Relaxed crystal structures

Y4Pd3Ga (Pmm2), relaxed in r2SCAN:
{"group": "Pmm2", "cell": {"a": 3.772, "b": 4.491, "c": 10.718}, "sites": [["Y", "1a", 0, 0, 0], ["Y", "1b", 0, 0.5, 0.2845], ["Y", "1c", 0.5, 0, 0.503], ["Y", "1d", 0.5, 0.5, 0.7738], ["Pd", "1a", 0, 0, 0.7224], ["Pd", "1b", 0, 0.5, 0.5553], ["Pd", "1c", 0.5, 0, 0.2183], ["Ga", "1d", 0.5, 0.5, 0.0605]]}

Y4Zn3Ga (Pmm2), relaxed in r2SCAN:
{"group": "Pmm2", "cell": {"a": 3.82, "b": 4.352, "c": 11.315}, "sites": [["Y", "1a", 0, 0, 0], ["Y", "1b", 0, 0.5, 0.2972], ["Y", "1c", 0.5, 0, 0.5017], ["Y", "1d", 0.5, 0.5, 0.7957], ["Zn", "1a", 0, 0, 0.7176], ["Zn", "1b", 0, 0.5, 0.5801], ["Zn", "1c", 0.5, 0, 0.2169], ["Ga", "1d", 0.5, 0.5, 0.0782]]}

Y4SiSe3 (I4/mmm), relaxed in r2SCAN:
{"group": "I4/mmm", "cell": {"a": 5.776, "c": 11.647}, "sites": [["Y", "4c", 0, 0.5, 0], ["Y", "4e", 0, 0, 0.24], ["Si", "2a", 0, 0, 0], ["Se", "2b", 0, 0, 0.5], ["Se", "4d", 0, 0.5, 0.25]]}

Y4Si3Se (I4/mmm), relaxed in r2SCAN:
{"group": "I4/mmm", "cell": {"a": 5.825, "c": 11.66}, "sites": [["Y", "4c", 0, 0.5, 0], ["Y", "4e", 0, 0, 0.249], ["Se", "2a", 0, 0, 0], ["Si", "2b", 0, 0, 0.5], ["Si", "4d", 0, 0.5, 0.25]]}

Y4Se3S (I4/mmm), relaxed in r2SCAN:
{"group": "I4/mmm", "cell": {"a": 5.704, "c": 11.42}, "sites": [["Y", "4c", 0, 0.5, 0], ["Y", "4e", 0, 0, 0.2384], ["S", "2a", 0, 0, 0], ["Se", "2b", 0, 0, 0.5], ["Se", "4d", 0, 0.5, 0.25]]}

Y4Co3Cu (Pmm2), relaxed in PBEsol:
{"group": "Pmm2", "cell": {"a": 3.943, "b": 3.936, "c": 10.172}, "sites": [["Y", "1a", 0, 0, 0], ["Y", "1b", 0, 0.5, 0.4954], ["Y", "1c", 0.5, 0, 0.2869], ["Y", "1d", 0.5, 0.5, 0.7794], ["Co", "1a", 0, 0, 0.6947], ["Co", "1b", 0, 0.5, 0.209], ["Co", "1c", 0.5, 0, 0.5878], ["Cu", "1d", 0.5, 0.5, 0.0748]]}

Y4RuIn3 (P4/mmm), relaxed in r2SCAN:
{"group": "P4/mmm", "cell": {"a": 3.54, "c": 15.78}, "sites": [["Y", "2g", 0, 0, 0.1019], ["Y", "2g", 0, 0, 0.3668], ["Ru", "1c", 0.5, 0.5, 0], ["In", "1d", 0.5, 0.5, 0.5], ["In", "2h", 0.5, 0.5, 0.2361]]}

Y4RuIn3 (Im-3m), relaxed in r2SCAN:
{"group": "Im-3m", "cell": {"a": 7.331}, "sites": [["Y", "8c", 0.25, 0.25, 0.25], ["Ru", "2a", 0, 0, 0], ["In", "6b", 0, 0.5, 0.5]]}

Y4Sb3Se (Cmmm), relaxed in r2SCAN:
{"group": "Cmmm", "cell": {"a": 8.634, "b": 12.215, "c": 4.318}, "sites": [["Y", "4g", 0.2469, 0, 0], ["Y", "4j", 0, 0.2479, 0.5], ["Sb", "2c", 0.5, 0, 0.5], ["Sb", "4e", 0.25, 0.25, 0], ["Se", "2d", 0, 0, 0.5]]}
